Relaxed crystal structures

Tl2CoF4 (C2/m), relaxed in r2SCAN+U:
{"group": "C2/m", "cell": {"a": 5.829, "b": 5.804, "c": 7.333, "beta": 108.98}, "sites": [["Tl", "4i", 0.3553, 0, 0.7003], ["Co", "2a", 0, 0, 0], ["F", "4e", 0.25, 0.25, 0], ["F", "4i", 0.1048, 0, 0.2907]]}

NaCoF3 (R-3c), relaxed in r2SCAN+U:
{"group": "R-3c", "cell": {"a": 5.567, "c": 13.442}, "sites": [["Na", "6a", 0, 0, 0.25], ["Co", "6b", 0, 0, 0], ["F", "18e", 0.5988, 0, 0.25]]}
